Relaxed crystal structures

Te2O5 (P21), relaxed in PBE:
{"group": "P2_1", "cell": {"a": 5.519, "b": 4.805, "c": 8.192, "beta": 102.44}, "sites": [["Te", "2a", 0.1274, 0, 0.371], ["Te", "2a", 0.2562, 0.3925, 0.0096], ["O", "2a", 0.0327, 0.6569, 0.0967], ["O", "2a", 0.1192, 0.3413, 0.4863], ["O", "2a", 0.1772, 0.5815, 0.7917], ["O", "2a", 0.3256, 0.2135, 0.22], ["O", "2a", 0.4719, 0.151, 0.9079]]}

Mg3TeO6 (R3), relaxed in PBE:
{"group": "R3", "cell": {"a": 5.212, "c": 14.015}, "sites": [["Te", "3a", 0, 0, 0.163], ["Mg", "3a", 0, 0, 0.3685], ["Mg", "3a", 0, 0, 0.6505], ["Mg", "3a", 0, 0, 0.8622], ["O", "9b", 0.2889, -0.0053, 0.253], ["O", "9b", 0.6714, 0.9695, 0.7591]]}

Li2ZrTeO6 (R3), relaxed in PBE:
{"group": "R3", "cell": {"a": 5.226, "c": 14.024}, "sites": [["Te", "3a", 0, 0, 0.163], ["Li", "3a", 0, 0, 0.3871], ["Zr", "3a", 0, 0, 0.6588], ["Li", "3a", 0, 0, 0.8742], ["O", "9b", 0.2854, -0.023, 0.2485], ["O", "9b", 0.6623, 0.958, 0.7552]]}

K2TeO3 (P-3), relaxed in PBE:
{"group": "P-3", "cell": {"a": 6.405, "c": 7.218}, "sites": [["K", "1a", 0, 0, 0], ["K", "1b", 0, 0, 0.5], ["K", "2d", "1/3", "2/3", 0.6255], ["Te", "2d", "1/3", "2/3", 0.1476], ["O", "6g", 0.1037, 0.3799, 0.265]]}

K2TeO3 (P63), relaxed in PBE:
{"group": "P6_3", "cell": {"a": 6.471, "c": 7.031}, "sites": [["K", "2a", 0, 0, 0.015], ["K", "2b", "1/3", "2/3", 0.6573], ["Te", "2b", "1/3", "2/3", 0.1697], ["O", "6c", 0.0994, 0.3854, 0.2902]]}

RbLiTeO3 (P63), relaxed in PBE:
{"group": "P6_3", "cell": {"a": 6.158, "c": 7.497}, "sites": [["Li", "2a", 0, 0, 0.33], ["Rb", "2b", "1/3", "2/3", 0.6994], ["Te", "2b", "1/3", "2/3", 0.2158], ["O", "6c", 0.1455, 0.3563, 0.3319]]}

RbLiTeO3 (R3), relaxed in PBE:
{"group": "R3", "cell": {"a": 6.021, "c": 13.105}, "sites": [["Te", "3a", 0, 0, 0], ["Rb", "3a", 0, 0, 0.4766], ["Li", "3a", 0, 0, 0.7366], ["O", "9b", 0.3161, 0.2074, 0.0644]]}

Cs2TeO3 (P321), relaxed in PBE:
{"group": "P321", "cell": {"a": 6.921, "c": 8.149}, "sites": [["Cs", "1a", 0, 0, 0], ["Cs", "1b", 0, 0, 0.5], ["Cs", "2d", "1/3", "2/3", 0.6397], ["Te", "2d", "1/3", "2/3", 0.1683], ["O", "6g", 0.1409, 0.3918, 0.27]]}

RbNaTeO3 (P63), relaxed in PBE:
{"group": "P6_3", "cell": {"a": 6.269, "c": 6.931}, "sites": [["Na", "2a", 0, 0, 0.484], ["Rb", "2b", "1/3", "2/3", 0.6354], ["Te", "2b", "1/3", "2/3", 0.1386], ["O", "6c", 0.1533, 0.3556, 0.2577]]}

KNaTeO3 (P63), relaxed in PBE:
{"group": "P6_3", "cell": {"a": 6.165, "c": 6.68}, "sites": [["Na", "2a", 0, 0, 0.484], ["K", "2b", "1/3", "2/3", 0.623], ["Te", "2b", "1/3", "2/3", 0.1281], ["O", "6c", 0.1159, 0.3592, 0.2551]]}

Cs2TeO3 (P63), relaxed in PBE:
{"group": "P6_3", "cell": {"a": 7.01, "c": 7.93}, "sites": [["Cs", "2a", 0, 0, 0.015], ["Cs", "2b", "1/3", "2/3", 0.6827], ["Te", "2b", "1/3", "2/3", 0.1987], ["O", "6c", 0.1271, 0.3996, 0.302]]}

CsKTeO3 (P63), relaxed in PBE:
{"group": "P6_3", "cell": {"a": 6.687, "c": 7.536}, "sites": [["K", "2a", 0, 0, 0.015], ["Cs", "2b", "1/3", "2/3", 0.6745], ["Te", "2b", "1/3", "2/3", 0.1811], ["O", "6c", 0.1736, 0.3735, 0.2891]]}

CsRbTeO3 (P63), relaxed in PBE:
{"group": "P6_3", "cell": {"a": 6.842, "c": 7.693}, "sites": [["Rb", "2a", 0, 0, 0.015], ["Cs", "2b", "1/3", "2/3", 0.6752], ["Te", "2b", "1/3", "2/3", 0.1853], ["O", "6c", 0.144, 0.3854, 0.2915]]}
